Relaxed point defects in Sm2MgPdO6 (P21/c)

Each is one defect in a periodic cell, named by the atoms that it adds and removes. Nearby atoms may have rearranged, and its site needn't be the most stable one. Unless it was free, the lattice is the bulk crystal's, which may come from another functional.

Ca in place of one Sm atom (CaMg20O120Pd20Sm39, charge -1), relaxed in r2SCAN:
200
Lattice="-10.745 5.6658 7.7318 -10.811 5.6658 -7.716 -5.356 -11.3316 7.7278" pbc="T T T"
O -11.34 5.843 -5.772
O -9.757 3.987 -4.262
O -14.609 6.82 -4.3
Mg -8.107 2.836 -3.852
Mg -13.488 2.852 -3.846
O -12.408 4.556 -3.472
O -11.833 1.678 -3.447
O -15.632 -0.179 -1.936
O -10.244 -0.188 -1.942
Sm -13.387 0.374 -1.925
Sm -8.005 0.379 -1.932
O -14.015 2.643 -1.902
O -8.653 2.657 -1.907
Sm -16.251 3.227 -1.912
Sm -10.918 3.245 -1.923
O -15.67 5.493 -1.945
Ca -13.41 6.03 -1.923
O -12.432 -1.153 -0.4
O -7.049 -1.153 -0.409
O -17.242 1.719 -0.381
O -11.852 1.715 -0.387
O -6.468 1.714 -0.401
O -17.827 4.514 -0.384
O -12.433 4.507 -0.388
O -17.251 7.384 -0.381
Pd -13.474 -2.83 0.012
Pd -8.087 -2.832 0.005
Mg -16.168 0.004 0.013
Mg -10.778 0.006 0.006
Mg -5.389 0.003 0.003
Pd -18.863 2.835 0.018
Pd -13.469 2.838 0.011
Pd -8.087 2.838 0.001
Mg -16.149 5.682 -0.001
Pd -18.866 8.503 0.014
O -14.51 -4.509 0.421
O -15.091 -1.708 0.406
O -9.704 -1.709 0.401
O -4.316 -1.709 0.399
O -14.515 1.152 0.422
O -9.123 1.158 0.414
O -3.728 1.154 0.401
O -15.094 3.955 0.403
O -9.701 3.966 0.398
O -19.902 6.825 0.428
O -20.487 9.623 0.412
O -14.536 6.857 0.474
Sm -13.563 -6.035 1.949
Sm -10.677 -3.2 1.934
Sm -5.288 -3.195 1.932
O -18.318 -2.654 1.925
O -2.15 -2.651 1.913
O -12.915 -2.644 1.922
O -7.536 -2.649 1.918
Sm -13.558 -0.364 1.943
Sm -8.168 -0.363 1.943
O -5.937 0.184 1.939
Sm -16.064 2.468 1.932
Sm -10.679 2.474 1.924
Sm -5.287 2.464 1.929
O -18.31 3.016 1.93
O -12.923 3.014 1.925
O -7.541 3.017 1.918
Sm -18.941 5.301 1.946
Sm -13.553 5.305 1.927
Sm -21.461 8.137 1.95
Sm -16.062 8.132 1.939
O -18.316 8.679 1.928
O -11.316 -5.481 1.96
Sm -16.073 -3.201 1.959
Sm -18.948 -0.378 1.961
Sm -2.774 -0.358 1.963
O -16.705 0.184 1.961
O -11.312 0.187 1.957
O -16.702 5.846 1.961
O -11.306 5.843 1.962
O -9.722 -7.339 3.465
O -14.512 -4.54 3.477
O -9.142 -4.54 3.475
O -3.755 -4.536 3.47
O -20.5 -1.675 3.472
O -15.097 -1.659 3.453
O -9.726 -1.675 3.461
O -4.342 -1.673 3.455
O -19.923 1.122 3.482
O -14.531 1.129 3.477
O -9.144 1.128 3.47
O -20.503 3.985 3.467
O -15.116 3.99 3.463
O -9.726 3.99 3.461
O -19.919 6.785 3.481
O -14.528 6.785 3.486
Pd -16.151 -5.655 3.872
Pd -10.76 -5.661 3.873
Pd -5.374 -5.66 3.868
Mg -18.842 -2.868 3.894
Mg -13.455 -2.825 3.873
Mg -8.066 -2.828 3.871
Pd -21.543 0 3.879
Pd -16.149 0.004 3.874
Pd -10.759 0.007 3.87
Pd -5.382 0.009 3.862
Mg -18.846 2.832 3.877
Mg -13.456 2.842 3.871
Mg -8.067 2.838 3.871
Pd -21.54 5.666 3.877
Pd -16.152 5.667 3.874
O -17.132 -3.94 4.218
O -12.378 -6.786 4.27
O -6.991 -6.781 4.271
O -11.794 -3.978 4.28
O -6.409 -3.979 4.279
O -17.77 -1.118 4.264
O -12.378 -1.115 4.27
O -7.001 -1.118 4.259
O -22.581 1.682 4.287
O -17.191 1.68 4.288
O -11.802 1.682 4.28
O -6.419 1.684 4.276
O -23.159 4.545 4.275
O -17.773 4.547 4.271
O -12.377 4.546 4.273
O -17.191 7.347 4.286
O -8.602 -8.677 5.815
Sm -10.845 -8.124 5.804
Sm -5.454 -8.127 5.804
O -15.588 -5.822 5.783
O -10.206 -5.841 5.785
Sm -13.358 -5.29 5.795
Sm -7.96 -5.286 5.798
O -19.361 -3 5.835
O -13.991 -3.004 5.823
O -8.607 -3.009 5.82
Sm -21.588 -2.482 5.816
Sm -16.255 -2.479 5.812
Sm -10.846 -2.455 5.808
O -20.993 -0.18 5.791
O -15.601 -0.184 5.786
O -10.203 -0.175 5.783
Sm -24.13 0.366 5.807
Sm -18.748 0.359 5.801
Sm -13.363 0.37 5.797
Sm -7.949 0.374 5.797
O -19.384 2.648 5.825
O -24.768 2.652 5.829
O -13.995 2.655 5.819
O -8.609 2.653 5.818
Sm -21.626 3.201 5.814
Sm -16.239 3.204 5.81
Sm -10.847 3.202 5.808
O -15.6 5.485 5.787
Sm -13.357 6.036 5.798
O -6.432 -9.617 7.332
O -12.401 -6.818 7.319
O -7.012 -6.816 7.322
O -11.816 -3.949 7.338
O -23.185 -1.153 7.334
O -17.791 -1.145 7.335
O -12.398 -1.146 7.323
O -22.599 1.713 7.346
O -17.212 1.713 7.34
O -11.825 1.714 7.337
O -12.399 4.512 7.32
O -17.167 -3.904 7.411
Mg -5.358 -11.327 7.729
Pd -8.051 -8.496 7.727
Mg -10.745 -5.664 7.732
Mg -16.159 -5.649 7.719
Pd -18.825 -2.832 7.744
Pd -13.435 -2.826 7.735
Mg -21.528 -0.003 7.74
Mg -16.133 0.001 7.735
Mg -10.743 0.008 7.732
Pd -13.442 2.839 7.734
O -9.67 -7.375 8.124
O -14.47 -4.508 8.138
O -9.088 -4.513 8.143
O -20.451 -1.705 8.134
O -15.041 -1.695 8.142
O -9.672 -1.709 8.129
O -19.872 1.157 8.147
O -14.478 1.159 8.143
Sm -16.043 -3.202 9.644
O -12.883 -2.648 9.649
Sm -13.532 -6.033 9.664
O -11.283 -5.486 9.68
Sm -10.642 -3.205 9.658
O -18.28 -2.638 9.665
Sm -18.913 -0.367 9.672
Sm -13.527 -0.363 9.674
O -16.669 0.187 9.685
O -11.282 0.184 9.681
O -14.496 -4.544 11.2
O -15.081 -1.672 11.189
Pd -16.116 -5.662 11.602
Mg -18.811 -2.83 11.603
Mg -13.427 -2.83 11.595
O -12.349 -6.784 11.99
O -17.155 -3.985 12.011
O -15.563 -5.846 13.515

Li in place of one Mg atom (LiMg7O48Pd8Sm16, charge +1), loosely relaxed in r2SCAN:
80
Lattice="-10.778 0 0.0079 -5.356 5.6658 7.7278 5.356 5.6658 -7.7278" pbc="T T T"
Mg -0.081 5.669 -7.701
Sm -2.894 5.224 -5.787
Sm 2.637 5.298 -5.79
O -0.642 5.855 -5.776
O -5.922 5.864 -5.748
O -4.377 3.968 -4.259
O 0.972 3.969 -4.255
O -3.777 6.783 -4.265
O 1.59 6.771 -4.277
Mg 2.671 2.85 -3.885
Pd -5.4 5.661 -3.851
Pd -0.046 5.673 -3.881
Mg -2.703 8.489 -3.859
Mg 2.646 8.489 -3.863
O -7.026 4.552 -3.472
O -1.685 4.564 -3.51
O -6.441 7.349 -3.459
O -1.04 7.367 -3.463
Sm -5.495 3.17 -1.954
Sm -0.055 3.24 -2.031
O 0.508 5.498 -1.964
O -3.209 2.566 -1.884
O -8.614 2.713 -1.934
O -4.815 5.441 -1.939
Sm -8.019 6.029 -1.934
Sm -2.596 6.054 -1.944
O -8.636 8.303 -1.907
O -3.269 8.333 -1.915
Sm -5.52 8.876 -1.903
Sm -0.095 8.897 -1.881
O -6.53 1.706 -0.399
O -1.622 4.447 -0.444
O -6.972 4.486 -0.429
O -6.468 7.369 -0.405
O -1.095 7.384 -0.377
O -7.119 10.213 -0.38
O -1.722 10.197 -0.406
O 0.042 1.677 -0.201
Pd -2.723 2.843 0.02
Pd -8.105 2.919 -0.021
Mg -5.378 5.699 -0.034
Mg -0.002 5.674 -0.002
Pd -8.095 8.488 0.009
Pd -2.722 8.505 -0.002
Li -0.067 11.09 0.063
O -9.365 1.354 0.299
O -3.706 1.136 0.401
O -4.311 3.914 0.386
O -9.119 6.818 0.41
O -3.724 6.801 0.405
O -9.7 9.582 0.416
O -4.358 9.616 0.369
O -9.637 4.075 0.471
O -7.576 3.022 1.904
O -2.147 3.008 1.906
O -5.891 5.822 1.921
Sm -10.707 8.121 1.926
Sm -5.286 8.12 1.905
O -7.539 8.653 1.932
O -2.17 8.686 1.906
Sm -5.352 2.442 1.967
Sm -8.153 5.33 1.96
Sm -2.784 5.322 1.967
O -11.321 5.831 1.954
Sm -10.679 2.516 2.069
O -4.321 3.991 3.406
O -9.697 4.025 3.539
O -9.167 6.785 3.496
O -3.766 6.801 3.477
Pd -5.364 5.645 3.86
Pd -10.791 5.673 3.868
Mg -8.066 8.474 3.888
O -12.403 4.54 4.241
O -6.97 4.513 4.241
O -11.829 7.348 4.243
O -6.441 7.287 4.348
O -4.8 5.434 5.736
Sm -8.071 5.897 5.724
Sm -13.383 6.036 5.747
O -10.3 5.511 5.794

Li in place of one Mg atom (LiMg19O120Pd20Sm40, charge -1), relaxed in r2SCAN:
200
Lattice="-10.745 5.6658 7.7318 -10.811 5.6658 -7.716 -5.356 -11.3316 7.7278" pbc="T T T"
O -11.302 5.807 -5.753
O -9.758 3.978 -4.262
O -14.555 6.776 -4.259
Mg -13.492 2.832 -3.851
Mg -8.097 2.836 -3.86
Pd -10.789 5.66 -3.848
O -12.407 4.535 -3.453
O -11.836 1.676 -3.439
O -15.634 -0.185 -1.937
O -10.236 -0.173 -1.942
Sm -13.389 0.367 -1.925
Sm -7.996 0.371 -1.93
O -14.025 2.651 -1.901
O -8.631 2.651 -1.906
Sm -16.27 3.199 -1.917
Sm -10.875 3.2 -1.916
O -15.623 5.474 -1.944
Sm -13.386 6.031 -1.933
O -7.044 -1.153 -0.405
O -12.421 -1.129 -0.403
O -17.244 1.713 -0.385
O -11.852 1.718 -0.386
O -6.464 1.711 -0.39
O -17.819 4.509 -0.398
O -12.434 4.509 -0.405
O -17.22 7.363 -0.394
Li -16.161 -5.659 0.016
Pd -13.456 -2.821 0.007
Pd -8.084 -2.833 0.006
Mg -16.169 0 0.012
Mg -10.774 0.009 0.01
Mg -5.378 0 0.003
Pd -13.471 2.834 0.011
Pd -8.083 2.834 0.009
Mg -16.158 5.662 0.008
Mg -10.778 5.666 0.008
Pd -18.853 8.482 0.01
O -14.481 -4.487 0.387
O -15.085 -1.706 0.395
O -9.7 -1.708 0.406
O -4.328 -1.723 0.393
O -14.512 1.157 0.42
O -9.118 1.156 0.422
O -3.73 1.162 0.416
O -15.091 3.952 0.408
O -9.702 3.952 0.412
O -19.892 6.807 0.417
O -14.504 6.818 0.42
O -20.465 9.585 0.383
Sm -13.62 -6.045 1.897
Sm -16.066 -3.263 1.874
Sm -10.682 -3.208 1.933
Sm -5.284 -3.209 1.93
O -7.529 -2.655 1.918
O -2.161 -2.671 1.918
O -18.31 -2.647 1.928
O -12.914 -2.641 1.922
Sm -13.562 -0.371 1.945
Sm -8.167 -0.372 1.943
Sm -2.72 -0.369 1.906
O -5.93 0.18 1.949
Sm -16.063 2.466 1.942
Sm -10.677 2.468 1.947
Sm -5.284 2.46 1.933
O -18.308 3.016 1.927
O -12.92 3.015 1.926
O -7.531 3.017 1.923
O -11.322 5.852 1.939
Sm -21.465 8.145 1.923
Sm -16.069 8.128 1.933
O -18.31 8.669 1.924
O -11.342 -5.486 1.956
Sm -18.951 -0.37 1.954
O -16.707 0.192 1.959
O -11.316 0.19 1.962
Sm -18.94 5.3 1.951
Sm -13.555 5.299 1.952
O -16.696 5.842 1.961
O -15.128 -1.689 3.442
O -9.728 -7.344 3.457
O -14.528 -4.553 3.472
O -9.149 -4.546 3.467
O -3.757 -4.548 3.472
O -20.506 -1.679 3.473
O -9.726 -1.68 3.459
O -4.334 -1.683 3.452
O -19.923 1.125 3.484
O -14.528 1.12 3.476
O -9.137 1.118 3.474
O -20.497 3.992 3.466
O -15.108 3.984 3.468
O -9.719 3.998 3.46
O -19.917 6.79 3.478
O -14.533 6.793 3.468
Pd -10.772 -5.667 3.865
Pd -5.376 -5.671 3.868
Mg -18.843 -2.837 3.87
Mg -13.467 -2.834 3.862
Mg -8.07 -2.836 3.866
Pd -21.546 0.004 3.885
Pd -16.15 -0.004 3.869
Pd -10.762 0.004 3.875
Pd -5.366 -0.004 3.859
Mg -18.842 2.836 3.878
Mg -13.445 2.834 3.882
Mg -8.07 2.837 3.874
Pd -21.536 5.671 3.876
Pd -16.14 5.667 3.879
O -12.379 -6.793 4.275
O -6.995 -6.79 4.265
O -17.192 -3.998 4.283
O -11.804 -3.984 4.276
O -6.415 -3.992 4.277
O -17.775 -1.118 4.27
O -12.385 -1.12 4.267
O -6.99 -1.125 4.259
O -22.578 1.683 4.291
O -17.186 1.68 4.285
O -11.784 1.689 4.302
O -6.406 1.679 4.271
O -23.155 4.548 4.272
O -17.763 4.546 4.276
O -12.384 4.553 4.271
O -17.184 7.344 4.287
O -8.602 -8.669 5.82
Sm -10.842 -8.128 5.811
Sm -5.447 -8.145 5.821
O -15.591 -5.852 5.804
O -10.216 -5.842 5.782
Sm -13.357 -5.299 5.792
Sm -7.972 -5.3 5.793
O -19.381 -3.017 5.821
O -13.992 -3.015 5.817
O -8.604 -3.016 5.816
Sm -21.628 -2.46 5.811
Sm -16.236 -2.468 5.796
Sm -10.849 -2.466 5.802
O -20.982 -0.18 5.795
O -15.596 -0.19 5.782
O -10.205 -0.192 5.785
Sm -24.192 0.369 5.837
Sm -18.744 0.372 5.8
Sm -13.35 0.37 5.799
Sm -7.961 0.37 5.79
O -13.999 2.64 5.822
O -8.602 2.648 5.816
O -24.752 2.67 5.826
O -19.383 2.655 5.825
Sm -21.628 3.209 5.814
Sm -16.231 3.208 5.811
O -15.569 5.486 5.788
Sm -13.291 6.045 5.847
Sm -10.846 3.265 5.871
O -12.408 -6.818 7.323
O -7.02 -6.806 7.327
O -17.21 -3.952 7.331
O -11.822 -3.952 7.336
O -23.182 -1.162 7.328
O -17.794 -1.156 7.322
O -12.4 -1.157 7.323
O -17.212 1.708 7.338
O -11.828 1.706 7.349
O -6.447 -9.585 7.361
O -22.585 1.723 7.35
O -12.434 4.485 7.356
Pd -8.059 -8.482 7.734
Mg -10.754 -5.663 7.736
Pd -18.829 -2.835 7.734
Pd -13.441 -2.834 7.732
Pd -8.05 -2.833 7.73
Mg -21.534 -0.001 7.74
Mg -16.139 -0.009 7.733
Mg -10.744 0 7.731
Pd -13.457 2.82 7.737
O -9.692 -7.363 8.138
O -14.478 -4.509 8.148
O -9.093 -4.509 8.142
O -20.448 -1.711 8.134
O -15.061 -1.719 8.129
O -9.668 -1.712 8.128
O -14.492 1.128 8.147
O -19.868 1.153 8.149
O -18.281 -2.651 9.65
O -12.887 -2.651 9.645
Sm -13.526 -6.031 9.676
O -11.289 -5.474 9.687
Sm -16.037 -3.2 9.66
Sm -10.643 -3.199 9.661
Sm -18.917 -0.371 9.674
Sm -13.523 -0.367 9.668
O -16.677 0.173 9.686
O -11.278 0.186 9.68
O -14.505 -4.535 11.196
O -15.076 -1.676 11.183
Pd -16.123 -5.66 11.591
Mg -18.815 -2.836 11.603
Mg -13.421 -2.833 11.594
O -12.357 -6.776 12.003
O -17.154 -3.978 12.006
O -15.61 -5.806 13.495

N in place of one O atom (Mg8NO47Pd8Sm16, charge +1, atomic moments summing to 1.5 μB), loosely relaxed in r2SCAN:
80
Lattice="-10.778 0 0.0079 -5.356 5.6658 7.7278 5.356 5.6658 -7.7278" pbc="T T T"
Sm 2.563 5.293 -5.79
O -5.957 5.897 -5.78
O -0.56 5.852 -5.776
Sm -2.766 5.199 -5.709
O -4.367 3.984 -4.266
O 1.022 3.986 -4.267
O -3.794 6.801 -4.331
O 1.603 6.784 -4.248
Mg -8.091 2.843 -3.865
Pd -5.401 5.678 -3.878
Pd -0.015 5.667 -3.862
Mg 2.66 8.497 -3.843
O -7.014 4.554 -3.465
O -1.651 4.55 -3.496
O -1.056 7.336 -3.451
O -6.434 7.359 -3.465
Sm -0.109 3.203 -1.95
O -4.851 5.501 -1.964
O -8.634 2.638 -1.915
O -3.235 2.643 -1.911
Sm -5.478 3.215 -1.936
O 0.533 5.477 -1.949
Sm -8.001 6.035 -1.928
Sm -2.603 6.029 -1.925
O -8.638 8.324 -1.894
O -3.244 8.307 -1.922
Sm -5.477 8.857 -1.907
Sm -0.106 8.861 -1.924
O -6.47 1.711 -0.416
O -1.047 1.704 -0.388
O -7.045 4.506 -0.405
O -1.643 4.497 -0.411
O -6.472 7.383 -0.383
O -1.078 7.373 -0.39
O -7.087 10.21 -0.376
O -1.674 10.162 -0.42
Mg -5.394 0 0.005
Pd -8.094 2.813 0.01
Pd -2.689 2.828 -0.007
Mg -10.772 5.666 0.002
Mg -5.393 5.665 -0.009
Pd -8.09 8.501 0.013
Pd -2.701 8.49 -0.003
Mg -0.06 11.272 0.016
O -3.733 1.155 0.405
N -9.084 1.253 0.363
O -4.306 3.948 0.37
O -9.697 3.951 0.427
O -9.117 6.819 0.413
O -3.739 6.819 0.401
O -9.698 9.63 0.434
O -4.321 9.616 0.391
Sm -5.256 2.471 1.93
O -7.506 3.023 1.909
O -2.211 3.016 1.923
Sm -8.142 5.311 1.944
Sm -2.793 5.307 1.923
Sm -10.686 8.109 1.935
Sm -5.272 8.116 1.929
O -7.525 8.642 1.929
O -2.145 8.683 1.906
Sm -10.789 2.559 2.009
O -11.307 5.814 1.951
O -5.892 5.828 1.962
O -9.701 3.996 3.473
O -4.327 3.996 3.473
O -9.139 6.781 3.476
O -3.739 6.787 3.479
Mg -8.059 2.826 3.857
Pd -10.748 5.662 3.863
Pd -5.359 5.668 3.883
Mg -8.066 8.475 3.879
O -12.353 4.517 4.24
O -6.975 4.539 4.266
O -11.787 7.346 4.252
O -6.406 7.338 4.276
Sm -13.304 6.006 5.696
O -10.229 5.482 5.783
O -4.79 5.497 5.808
Sm -7.981 6.022 5.787

N in place of one O atom (Mg8NO47Pd8Sm16, atomic moments summing to 0.7 μB), loosely relaxed in r2SCAN:
80
Lattice="-10.778 0 0.0079 -5.356 5.6658 7.7278 5.356 5.6658 -7.7278" pbc="T T T"
Sm -2.795 5.249 -5.79
Sm 2.565 5.294 -5.79
O -0.564 5.844 -5.78
O -5.98 5.855 -5.771
O -4.356 3.994 -4.287
O 1.029 3.989 -4.273
O -3.783 6.79 -4.309
O 1.6 6.791 -4.264
Mg -2.71 2.83 -3.857
Pd -5.398 5.669 -3.871
Pd -0.013 5.666 -3.866
Mg -8.098 8.494 -3.852
O -7.011 4.544 -3.459
O -1.632 4.541 -3.478
O -1.05 7.34 -3.453
O -6.439 7.341 -3.447
O -4.824 5.498 -1.962
O 0.536 5.482 -1.953
O -3.253 2.65 -1.917
O -8.624 2.661 -1.917
Sm -5.5 3.222 -1.913
Sm -0.091 3.201 -1.934
Sm -7.992 6.027 -1.924
Sm -2.59 6.031 -1.94
O -8.632 8.314 -1.905
O -3.242 8.309 -1.92
Sm -5.481 8.864 -1.923
Sm -0.096 8.871 -1.928
O -6.454 1.712 -0.389
O -1.073 1.702 -0.405
O -1.648 4.504 -0.414
O -7.012 4.559 -0.413
O -6.453 7.392 -0.384
O -1.072 7.375 -0.4
O -7.039 10.171 -0.4
O -1.664 10.167 -0.423
Pd -8.076 2.84 0.004
Pd -2.693 2.832 -0.008
Mg -10.774 5.665 0.004
Mg -5.377 5.677 -0.009
Pd -8.08 8.494 0.004
Pd -2.691 8.495 -0.004
Mg -0.04 11.293 0.02
N -9.111 1.233 0.363
O -3.73 1.154 0.403
O -9.699 3.964 0.402
O -4.306 3.958 0.388
O -9.12 6.822 0.414
O -3.727 6.824 0.412
O -9.706 9.609 0.405
O -4.308 9.62 0.395
Sm -10.706 2.495 1.946
Sm -5.272 2.467 1.924
O -7.509 3.025 1.917
O -2.17 3.012 1.912
Sm -8.144 5.297 1.927
Sm -2.784 5.297 1.938
Sm -10.677 8.119 1.937
Sm -5.274 8.125 1.928
O -7.524 8.668 1.92
O -2.138 8.681 1.908
O -11.314 5.838 1.952
O -5.9 5.844 1.959
O -9.706 3.995 3.457
O -4.328 3.991 3.466
O -9.133 6.783 3.465
O -3.746 6.792 3.469
Mg -8.061 2.828 3.856
Pd -10.753 5.664 3.863
Pd -5.361 5.669 3.875
Mg -13.444 8.498 3.866
O -12.364 4.53 4.259
O -6.977 4.541 4.268
O -11.786 7.347 4.272
O -6.405 7.345 4.274
O -10.211 5.48 5.778
O -4.805 5.501 5.798
Sm -13.327 6.034 5.778
Sm -7.971 6.033 5.783
Mg -10.739 5.666 7.726

N in place of one O atom (Mg20NO119Pd20Sm40, charge -1), loosely relaxed in r2SCAN:
200
Lattice="-10.745 5.6658 7.7318 -10.811 5.6658 -7.716 -5.356 -11.3316 7.7278" pbc="T T T"
O -11.339 5.832 -5.768
O -9.751 3.989 -4.267
O -14.565 6.783 -4.25
Mg -8.099 2.836 -3.857
Pd -10.791 5.664 -3.854
Mg -13.487 2.826 -3.849
O -12.41 4.539 -3.458
O -11.833 1.677 -3.436
O -10.239 -0.179 -1.939
Sm -13.413 0.35 -1.894
Sm -8.001 0.37 -1.93
O -14.019 2.653 -1.901
O -8.634 2.655 -1.907
Sm -16.263 3.197 -1.92
Sm -10.88 3.203 -1.914
O -15.632 5.482 -1.94
Sm -13.381 6.03 -1.924
O -12.414 -1.152 -0.399
O -7.041 -1.152 -0.409
O -17.248 1.719 -0.386
O -11.852 1.719 -0.38
O -6.465 1.711 -0.392
O -17.822 4.512 -0.397
O -12.42 4.525 -0.401
O -17.241 7.371 -0.384
Mg -16.159 -5.664 0.011
Pd -13.469 -2.826 0.005
Mg -16.173 0.009 0.017
Mg -10.78 0.001 0.009
Mg -5.386 0 0.003
Pd -13.469 2.848 0.013
Pd -8.082 2.834 0.007
Mg -16.165 5.667 0.011
Pd -18.857 8.494 0.012
O -14.5 -4.529 0.397
N -15.088 -1.718 0.374
O -9.69 -1.711 0.402
O -4.309 -1.712 0.396
O -14.515 1.185 0.41
O -9.121 1.156 0.413
O -3.736 1.151 0.416
O -15.088 3.967 0.408
O -9.7 3.954 0.407
O -19.902 6.819 0.424
O -14.508 6.822 0.421
O -20.475 9.614 0.408
Sm -13.549 -6.022 1.934
Sm -16.047 -3.183 1.911
Sm -10.693 -3.212 1.903
Sm -5.285 -3.205 1.926
O -18.314 -2.656 1.927
O -12.924 -2.669 1.931
O -2.142 -2.655 1.914
O -7.524 -2.649 1.916
Sm -18.945 -0.375 1.943
Sm -13.602 -0.399 1.916
Sm -8.174 -0.372 1.939
Sm -2.767 -0.369 1.937
Sm -16.064 2.475 1.938
Sm -10.684 2.457 1.934
Sm -5.288 2.457 1.929
O -18.311 3.021 1.926
O -12.92 3.03 1.926
O -7.529 3.013 1.919
Sm -13.544 5.307 1.947
Sm -21.454 8.132 1.944
Sm -16.062 8.135 1.94
O -18.309 8.681 1.925
O -11.297 -5.501 1.955
O -16.715 0.206 1.97
O -11.318 0.177 1.954
O -5.927 0.175 1.95
Sm -18.945 5.301 1.95
O -16.7 5.851 1.961
O -11.303 5.853 1.96
O -9.731 -1.684 3.449
O -9.721 -7.349 3.466
O -14.525 -4.551 3.482
O -9.144 -4.544 3.47
O -3.76 -4.534 3.463
O -20.503 -1.687 3.462
O -15.122 -1.683 3.492
O -4.332 -1.679 3.455
O -19.915 1.119 3.477
O -14.536 1.127 3.473
O -9.144 1.118 3.469
O -20.497 3.993 3.464
O -15.106 3.994 3.466
O -9.721 3.983 3.46
O -19.919 6.79 3.482
O -14.526 6.792 3.477
Pd -10.758 -5.669 3.871
Pd -5.38 -5.655 3.857
Mg -18.84 -2.837 3.873
Mg -13.455 -2.831 3.87
Mg -8.073 -2.832 3.861
Pd -21.532 -0.007 3.876
Pd -16.152 0.004 3.877
Pd -10.765 -0.004 3.864
Pd -5.373 -0.004 3.862
Mg -18.846 2.835 3.877
Mg -13.452 2.834 3.87
Mg -8.068 2.832 3.867
Pd -21.541 5.669 3.881
Pd -16.147 5.672 3.874
O -12.376 -6.79 4.269
O -6.999 -6.775 4.259
O -17.2 -4.004 4.305
O -11.798 -3.992 4.279
O -6.416 -3.976 4.267
O -17.771 -1.121 4.271
O -12.376 -1.128 4.278
O -6.995 -1.121 4.26
O -22.565 1.679 4.279
O -17.186 1.687 4.285
O -11.798 1.679 4.278
O -6.413 1.674 4.271
O -17.767 4.549 4.269
O -12.373 4.546 4.27
O -23.159 4.552 4.281
O -17.187 7.347 4.283
O -8.611 -8.68 5.819
Sm -10.845 -8.126 5.808
O -15.591 -5.847 5.787
O -10.211 -5.841 5.787
O -4.852 -5.817 5.765
Sm -13.353 -5.295 5.794
Sm -7.968 -5.292 5.788
O -19.374 -3.02 5.826
O -13.986 -3.014 5.822
O -8.605 -3.006 5.815
Sm -21.618 -2.475 5.81
Sm -16.231 -2.465 5.803
Sm -10.851 -2.462 5.803
O -20.959 -0.214 5.777
O -15.598 -0.177 5.788
O -10.212 -0.182 5.782
Sm -24.108 0.39 5.828
Sm -18.734 0.372 5.802
Sm -13.353 0.366 5.793
Sm -7.971 0.363 5.792
O -8.597 2.643 5.815
O -24.74 2.664 5.812
O -19.38 2.653 5.824
O -13.986 2.652 5.819
Sm -21.634 3.19 5.833
Sm -16.228 3.207 5.806
Sm -10.838 3.204 5.804
O -15.593 5.49 5.786
Sm -13.343 6.04 5.799
Sm -5.413 -8.105 5.87
O -6.458 -9.639 7.325
O -12.404 -6.819 7.323
O -7.058 -6.795 7.339
O -17.201 -3.953 7.343
O -11.819 -3.952 7.336
O -23.165 -1.169 7.331
O -17.78 -1.162 7.321
O -12.402 -1.152 7.324
O -22.517 1.663 7.327
O -17.195 1.719 7.333
O -11.817 1.711 7.334
O -12.394 4.507 7.323
Pd -8.061 -8.499 7.731
Mg -16.126 -5.661 7.736
Mg -10.747 -5.663 7.733
Pd -18.82 -2.836 7.738
Pd -13.436 -2.832 7.734
Pd -8.053 -2.828 7.73
Mg -21.494 -0.009 7.728
Mg -16.13 0 7.732
Mg -10.747 -0.001 7.733
Pd -18.818 2.831 7.734
Pd -13.435 2.832 7.731
O -9.683 -7.38 8.127
O -14.473 -4.509 8.147
O -9.096 -4.503 8.144
O -20.436 -1.718 8.137
O -15.054 -1.711 8.132
O -9.671 -1.707 8.13
O -19.827 1.139 8.144
O -14.472 1.155 8.141
O -12.884 -2.647 9.647
Sm -13.524 -6.035 9.674
O -11.282 -5.483 9.681
Sm -16.026 -3.195 9.672
Sm -10.642 -3.201 9.661
O -18.271 -2.658 9.654
Sm -18.901 -0.372 9.681
Sm -13.527 -0.365 9.676
O -16.67 0.183 9.663
O -11.282 0.184 9.683
O -14.492 -4.542 11.197
O -15.072 -1.664 11.185
Pd -16.11 -5.661 11.603
Mg -18.796 -2.829 11.611
Mg -13.42 -2.829 11.593
O -12.344 -6.788 11.995
O -17.14 -3.984 12.023
O -15.551 -5.849 13.511
